Relaxed crystal structures

Sc3Hf3N5 (Cm), relaxed in r2SCAN:
{"group": "Cm", "cell": {"a": 5.536, "b": 9.566, "c": 5.54, "beta": 109.57}, "sites": [["Hf", "2a", 0.2455, 0, 0.7537], ["Hf", "4b", 0.7609, 0.1726, 0.7459], ["Sc", "2a", 0.7658, 0, 0.2324], ["Sc", "4b", 0.2453, 0.1739, 0.2394], ["N", "2a", 0.0062, 0, -0.0085], ["N", "4b", 0.0021, 0.3325, -0.0092], ["N", "4b", 0.0053, 0.1664, 0.4974]]}

YHf4N6 (C2/m), relaxed in r2SCAN:
{"group": "C2/m", "cell": {"a": 5.57, "b": 9.81, "c": 5.539, "beta": 109.61}, "sites": [["Y", "2d", 0, 0.5, 0.5], ["Hf", "4g", 0, 0.3317, 0], ["Hf", "4h", 0, 0.1606, 0.5], ["N", "4i", 0.2524, 0, 0.7502], ["N", "8j", 0.2592, 0.1857, 0.2557]]}
